Relaxed structures: Ccce AuSn4(010) on R-3m PtTe(0001)

3 cells of AuSn4(010) on 10 of PtTe(0001), with [100] along [10-10]; the film is strained by +5.0% and +1.3% in the plane and −3.8% along its normal. The learned potential PET-MAD placed the film on the substrate, for up to three pairs of terminations. DFT then relaxed up to 6 Å on each side of the interface, with the rest of the substrate held and the rest of the film rigid, and the same atoms of each slab alone.

The interface (12 Au, 40 Pt, 48 Sn and 40 Te atoms), relaxed in r2SCAN+rVV10:
140
Lattice="0 6.8589 0 -19.7999 0 0 0 0 35.84" pbc="T T F"
Te -17.826 3.427 6.546
Te -13.866 3.427 6.546
Te -9.905 3.427 6.546
Te -5.946 3.427 6.546
Te -1.986 3.427 6.546
Te -15.846 6.856 6.546
Te -11.885 6.856 6.546
Te -7.926 6.856 6.546
Te -3.966 6.856 6.546
Te -0.006 6.856 6.546
Pt -15.845 2.284 7.78
Pt -11.885 2.284 7.78
Pt -7.925 2.284 7.78
Pt -3.965 2.284 7.78
Pt -0.005 2.284 7.78
Pt -17.825 5.713 7.78
Pt -13.865 5.713 7.78
Pt -9.905 5.713 7.78
Pt -5.945 5.713 7.78
Pt -1.985 5.713 7.78
Pt -17.824 1.142 9.268
Pt -13.864 1.142 9.268
Pt -9.904 1.142 9.268
Pt -5.944 1.142 9.268
Pt -1.984 1.142 9.268
Pt -15.844 4.571 9.268
Pt -11.884 4.571 9.268
Pt -7.924 4.571 9.268
Pt -3.964 4.571 9.268
Pt -0.004 4.571 9.268
Te -15.843 0 10.521
Te -11.884 0 10.521
Te -7.924 0 10.521
Te -3.964 0 10.521
Te -0.004 0 10.521
Te -17.823 3.43 10.521
Te -13.864 3.43 10.521
Te -9.903 3.43 10.521
Te -5.944 3.43 10.521
Te -1.984 3.43 10.521
Te -19.794 2.243 13.232
Te -11.876 2.231 13.234
Te -7.914 2.203 13.219
Te -3.954 2.227 13.237
Te -15.84 2.251 13.237
Te -9.894 5.643 13.221
Te -5.949 5.641 13.229
Te -17.816 5.676 13.226
Te -13.851 5.677 13.234
Te -1.986 5.663 13.233
Pt -17.818 1.1 14.487
Pt -13.861 1.106 14.488
Pt -9.901 1.077 14.477
Pt -5.933 1.074 14.482
Pt -1.971 1.088 14.489
Pt -15.831 4.547 14.487
Pt -11.881 4.52 14.481
Pt -7.923 4.483 14.477
Pt -3.961 4.521 14.489
Pt 0 4.543 14.481
Pt -7.918 6.808 15.947
Pt -17.812 3.423 15.954
Pt -13.857 3.413 15.976
Pt -9.907 3.366 15.975
Pt -5.942 3.369 15.975
Pt -1.972 3.415 15.965
Pt -19.795 6.835 15.99
Pt -15.84 6.848 15.991
Pt -11.893 6.834 15.971
Pt -3.94 6.82 15.988
Te -7.925 2.208 17.2
Te -19.782 2.282 17.177
Te -15.854 2.285 17.203
Te -11.906 2.251 17.217
Te -3.933 2.261 17.195
Te -17.805 5.684 17.221
Te -13.846 5.687 17.223
Te -9.908 5.66 17.155
Te -5.945 5.661 17.173
Te -1.971 5.677 17.233
Au -8.1 0.833 20.14
Au -14.7 0.773 20.288
Au -1.55 0.793 20.276
Sn -19.488 2.722 20.332
Sn -3.455 2.69 20.288
Sn -16.561 2.759 20.346
Sn -12.884 5.611 20.329
Sn -6.239 5.739 20.287
Sn -9.959 5.757 20.275
Sn -12.789 2.644 20.36
Sn -16.601 5.732 20.355
Sn -3.336 5.656 20.408
Sn -9.905 2.788 20.626
Sn -6.331 2.804 20.571
Sn -19.488 5.707 20.587
Sn -15.785 1.931 23.245
Sn -2.59 1.952 23.249
Sn -13.612 6.544 23.232
Sn -7.037 6.555 23.239
Sn -19.058 3.15 23.294
Sn -12.476 3.139 23.302
Sn -16.936 5.353 23.309
Sn -10.337 5.373 23.271
Sn -3.744 5.362 23.327
Sn -9.172 1.93 23.363
Sn -5.837 3.163 23.401
Sn -0.452 6.571 23.351
Au -18.013 0.821 24.788
Au -11.413 0.821 24.788
Au -4.813 0.821 24.788
Au -14.709 4.255 24.787
Au -8.109 4.255 24.787
Au -1.509 4.255 24.787
Sn -13.657 1.937 26.24
Sn -7.057 1.937 26.24
Sn -0.457 1.937 26.24
Sn -15.757 6.577 26.239
Sn -9.157 6.577 26.239
Sn -2.557 6.577 26.239
Sn -16.945 3.119 26.258
Sn -10.345 3.119 26.258
Sn -3.745 3.119 26.258
Sn -19.069 5.383 26.25
Sn -12.469 5.383 26.25
Sn -5.869 5.383 26.25
Sn -13.238 6.208 29.049
Sn -6.638 6.208 29.049
Sn -0.038 6.208 29.049
Sn -16.161 2.292 29.06
Sn -13.241 2.293 29.118
Sn -9.561 2.292 29.06
Sn -6.641 2.293 29.118
Sn -2.961 2.292 29.06
Sn -0.041 2.293 29.118
Sn -16.166 6.206 29.111
Sn -9.566 6.206 29.111
Sn -2.966 6.206 29.111
Au -18.004 4.249 29.339
Au -11.404 4.249 29.339
Au -4.804 4.249 29.339

The strained slab of Ccce AuSn4(010) alone (12 Au and 48 Sn atoms), relaxed in r2SCAN+rVV10:
60
Lattice="0 6.8589 0 -19.7999 0 0 0 0 22.4" pbc="T T F"
Au -14.708 0.819 6.557
Au -8.107 0.82 6.558
Au -1.508 0.819 6.557
Sn -19.468 2.754 6.851
Sn -16.554 2.762 6.939
Sn -12.869 2.754 6.851
Sn -9.954 2.763 6.939
Sn -6.268 2.754 6.851
Sn -3.353 2.762 6.939
Sn -19.461 5.733 6.937
Sn -16.546 5.741 6.851
Sn -12.861 5.733 6.937
Sn -9.946 5.742 6.851
Sn -6.261 5.733 6.936
Sn -3.346 5.742 6.851
Sn -15.789 1.948 9.721
Sn -9.189 1.948 9.721
Sn -2.589 1.948 9.721
Sn -19.068 3.137 9.715
Sn -12.468 3.136 9.715
Sn -5.868 3.137 9.716
Sn -16.944 5.361 9.716
Sn -10.345 5.36 9.716
Sn -3.744 5.361 9.716
Sn -13.627 6.552 9.717
Sn -7.027 6.552 9.717
Sn -0.427 6.552 9.717
Au -18.01 0.817 11.212
Au -11.41 0.817 11.212
Au -4.81 0.817 11.212
Au -14.707 4.251 11.211
Au -8.107 4.251 11.211
Au -1.507 4.251 11.211
Sn -13.655 1.933 12.664
Sn -7.055 1.933 12.664
Sn -0.455 1.933 12.664
Sn -16.942 3.115 12.683
Sn -10.342 3.115 12.683
Sn -3.742 3.115 12.683
Sn -19.066 5.379 12.675
Sn -12.466 5.379 12.675
Sn -5.866 5.379 12.675
Sn -15.755 6.573 12.664
Sn -9.155 6.573 12.664
Sn -2.555 6.573 12.664
Sn -16.159 2.288 15.485
Sn -13.238 2.289 15.542
Sn -9.559 2.288 15.485
Sn -6.638 2.289 15.542
Sn -2.959 2.288 15.485
Sn -0.038 2.289 15.542
Sn -16.163 6.202 15.536
Sn -13.236 6.204 15.474
Sn -9.564 6.202 15.536
Sn -6.636 6.204 15.474
Sn -2.964 6.202 15.536
Sn -0.036 6.204 15.474
Au -18.001 4.245 15.763
Au -11.401 4.245 15.763
Au -4.801 4.245 15.763
